Relaxed structures: P21/c TaON(100) on R-3 BaSnF6(10-10)

2 cells of TaON(100) on 1 of BaSnF6(10-10), with [011] along [0001]; the film is strained by +2.9% and +0.0% in the plane and −0.8% along its normal. The learned potential PET-MAD placed the film on the substrate, for up to three pairs of terminations. DFT then relaxed up to 6 Å on each side of the interface, with the rest of the substrate held and the rest of the film rigid, and the same atoms of each slab alone.

The interface (9 Ba, 54 F, 32 N, 32 O, 9 Sn and 32 Ta atoms), relaxed in r2SCAN+rVV10:
168
Lattice="7.3183 0 0 0 7.32 0 0 0 53.76" pbc="T T F"
F 4.751 7.032 7.208
F 0.139 1.068 7.563
F 0.073 5.905 8.283
Sn 6.116 0.057 8.584
Ba 2.408 7.28 8.794
F 4.872 1.552 9.063
F 7.182 3.288 9.389
F 2.455 4.726 9.614
F 4.919 6.193 9.691
F 7.251 0.455 10.187
F 2.405 2.183 10.265
Sn 1.196 3.681 10.75
Ba 4.909 3.658 10.829
F 0.045 5.209 11.238
F 2.436 6.918 11.457
F 4.852 1.095 11.838
F 0.043 2.609 11.959
F 2.478 4.051 12.216
F 4.881 5.833 12.542
Ba 7.302 0.028 12.908
Sn 3.655 0.002 12.966
F 2.428 1.502 13.342
F 4.867 3.245 13.573
F 0.012 4.747 13.961
F 2.428 6.233 14.061
F 4.891 0.415 14.449
F 0.012 2.158 14.68
Ba 2.439 3.66 15.068
Sn 6.099 3.66 15.068
F 4.867 5.162 15.456
F 7.307 6.905 15.686
F 2.451 1.087 16.074
F 4.867 2.573 16.174
F 0.012 4.075 16.562
F 2.451 5.818 16.793
Sn 1.22 0 17.181
Ba 4.879 0 17.181
F 7.307 1.502 17.569
F 2.428 3.245 17.799
F 4.891 4.747 18.187
F 7.307 6.233 18.288
F 2.451 0.415 18.675
F 4.891 2.158 18.906
Ba 0 3.66 19.294
Sn 3.659 3.66 19.294
F 2.428 5.162 19.682
F 4.867 6.905 19.912
F 0.012 1.087 20.3
F 2.428 2.573 20.401
F 4.891 4.075 20.788
F 0.018 5.795 20.976
Ba 2.483 7.316 21.415
Sn 6.129 7.291 21.383
F 4.944 1.468 21.873
F 0.037 3.256 22.03
F 2.402 4.846 22.495
F 4.947 6.218 22.54
F 0.105 0.327 22.839
F 2.521 2.154 22.995
Sn 1.273 3.582 23.534
Ba 4.903 3.642 23.622
F 7.317 5.025 24.027
F 0.045 2.454 24.57
F 2.439 0.104 24.744
F 4.869 1.194 24.901
F 2.564 3.909 24.949
F 4.676 5.833 25.299
Ba 7.222 7.202 25.484
Sn 3.795 0.09 26.175
F 2.427 6.19 27.024
F 1.15 1.272 27.122
F 5.985 2.358 27.073
O 5.347 7.113 27.492
O 3.582 1.519 27.568
O 2.082 3.73 27.693
O 7.274 5.404 27.659
Ta 1.946 2.158 28.71
Ta 5.279 1.733 28.759
Ta 1.563 5.323 28.801
Ta 5.714 5.703 28.868
N 5.496 3.677 29.449
N 0.016 1.863 29.482
N 3.703 5.514 29.461
N 1.812 7.278 29.505
N 5.428 0.088 30.017
N 3.623 1.985 29.986
N 1.711 3.735 30.133
N 7.273 5.595 30.148
Ta 3.447 7.201 30.736
Ta 0.175 0.244 30.777
Ta 7.117 3.523 30.795
Ta 3.793 3.9 30.759
O 1.799 0.691 31.874
O 6.693 1.899 31.895
O 5.429 4.319 31.877
O 3.016 5.581 31.872
O 4.24 0.706 32.475
O 3.001 3.124 32.498
O 0.566 4.332 32.523
O 6.665 6.777 32.504
Ta 5.856 1.132 33.611
Ta 2.555 1.495 33.61
Ta 2.196 4.792 33.611
Ta 6.214 5.155 33.61
N 0.637 1.283 34.337
N 6.073 3.059 34.337
N 4.296 4.943 34.337
N 2.414 6.719 34.337
N 4.179 1.395 34.881
N 2.297 3.171 34.88
N 0.52 5.055 34.881
N 5.957 6.831 34.88
Ta 0.377 2.957 35.61
Ta 4.394 3.322 35.608
Ta 4.036 6.617 35.61
Ta 0.735 6.982 35.608
O 2.368 0.075 36.729
O 7.283 1.327 36.729
O 6.028 3.735 36.729
O 3.624 4.987 36.729
O 4.805 0.132 37.34
O 3.552 2.548 37.338
O 1.146 3.792 37.34
O 7.211 6.208 37.338
Ta 6.438 0.549 38.459
Ta 3.137 0.913 38.458
Ta 2.779 4.209 38.459
Ta 6.796 4.573 38.458
N 1.219 0.7 39.186
N 6.656 2.477 39.185
N 4.879 4.361 39.186
N 2.996 6.137 39.185
N 4.761 0.812 39.729
N 2.88 2.589 39.729
N 1.102 4.472 39.729
N 6.539 6.249 39.729
Ta 0.959 2.375 40.458
Ta 4.976 2.739 40.457
Ta 4.618 6.035 40.458
Ta 1.317 6.399 40.457
O 0.509 0.741 41.547
O 6.614 3.187 41.547
O 4.168 4.401 41.547
O 2.954 6.847 41.547
O 4.132 1.973 42.207
O 1.724 3.222 42.208
O 0.472 5.633 42.207
O 5.383 6.882 42.208
Ta 3.741 0.367 43.318
Ta 3.326 3.611 43.318
Ta 0.082 4.027 43.318
Ta 6.985 7.271 43.318
N 1.778 0.149 43.918
N 7.203 1.915 43.917
N 5.437 3.809 43.918
N 3.544 5.575 43.917
N 5.326 0.23 44.662
N 3.461 2.026 44.662
N 1.666 3.89 44.662
N 7.121 5.686 44.662
Ta 1.443 1.718 45.244
Ta 5.633 2.248 45.242
Ta 5.102 5.378 45.244
Ta 1.974 5.908 45.242
O 1.527 0.178 46.379
O 7.174 2.169 46.377
O 5.186 3.838 46.379
O 3.515 5.829 46.377

The strained slab of P21/c TaON(100) alone (32 N, 32 O and 32 Ta atoms), relaxed in r2SCAN+rVV10:
96
Lattice="7.3183 0 0 0 7.32 0 0 0 32" pbc="T T F"
O 4.104 1.183 6.67
O 2.493 3.232 6.67
O 0.444 4.843 6.67
O 6.152 6.892 6.67
Ta 5.631 1.167 7.795
Ta 2.51 1.704 7.794
Ta 1.972 4.827 7.795
Ta 6.168 5.364 7.795
N 0.519 1.387 8.381
N 5.949 3.157 8.382
N 4.178 5.047 8.381
N 2.289 6.817 8.381
N 4.082 1.474 9.126
N 2.202 3.254 9.126
N 0.423 5.134 9.126
N 5.861 6.914 9.126
Ta 0.243 3.034 9.728
Ta 4.302 3.434 9.727
Ta 3.902 6.694 9.728
Ta 0.643 7.094 9.727
O 2.245 0.183 10.833
O 7.153 1.43 10.833
O 5.905 3.843 10.833
O 3.494 5.09 10.833
O 4.689 0.201 11.481
O 3.474 2.649 11.481
O 1.029 3.861 11.481
O 7.134 6.309 11.481
Ta 6.319 0.653 12.578
Ta 3.019 1.017 12.577
Ta 2.66 4.313 12.578
Ta 6.678 4.677 12.577
N 1.101 0.804 13.304
N 6.537 2.58 13.304
N 4.76 4.464 13.304
N 2.878 6.24 13.304
N 4.642 0.916 13.848
N 2.761 2.692 13.847
N 0.983 4.576 13.848
N 6.42 6.352 13.847
Ta 0.84 2.478 14.577
Ta 4.858 2.843 14.575
Ta 4.499 6.138 14.577
Ta 1.199 6.503 14.575
O 0.428 0.849 15.697
O 6.491 3.257 15.696
O 4.087 4.508 15.697
O 2.832 6.917 15.696
O 4.016 2.07 16.305
O 1.61 3.314 16.308
O 0.357 5.73 16.305
O 5.269 6.974 16.308
Ta 6.901 0.071 17.426
Ta 3.601 0.434 17.425
Ta 3.242 3.731 17.426
Ta 7.26 4.094 17.425
N 1.683 0.222 18.153
N 7.119 1.998 18.152
N 5.342 3.882 18.153
N 3.46 5.658 18.152
N 5.225 0.334 18.696
N 3.343 2.11 18.696
N 1.565 3.994 18.696
N 7.003 5.77 18.696
Ta 1.423 1.896 19.425
Ta 5.44 2.261 19.424
Ta 5.082 5.556 19.425
Ta 1.781 5.921 19.424
O 0.973 0.262 20.515
O 7.077 2.708 20.514
O 4.632 3.922 20.515
O 3.418 6.368 20.514
O 4.595 1.494 21.174
O 2.187 2.743 21.175
O 0.936 5.154 21.174
O 5.846 6.403 21.175
Ta 3.79 3.132 22.285
Ta 0.545 3.548 22.285
Ta 0.13 6.792 22.285
Ta 4.205 7.208 22.285
N 0.349 1.436 22.884
N 5.901 3.33 22.885
N 4.008 5.096 22.884
N 2.242 6.99 22.885
N 3.925 1.547 23.629
N 2.13 3.411 23.629
N 0.266 5.207 23.629
N 5.789 7.071 23.629
Ta 1.907 1.239 24.211
Ta 6.097 1.77 24.209
Ta 5.566 4.899 24.211
Ta 2.438 5.43 24.209
O 0.32 1.69 25.344
O 5.65 3.36 25.346
O 3.979 5.35 25.344
O 1.99 7.02 25.346
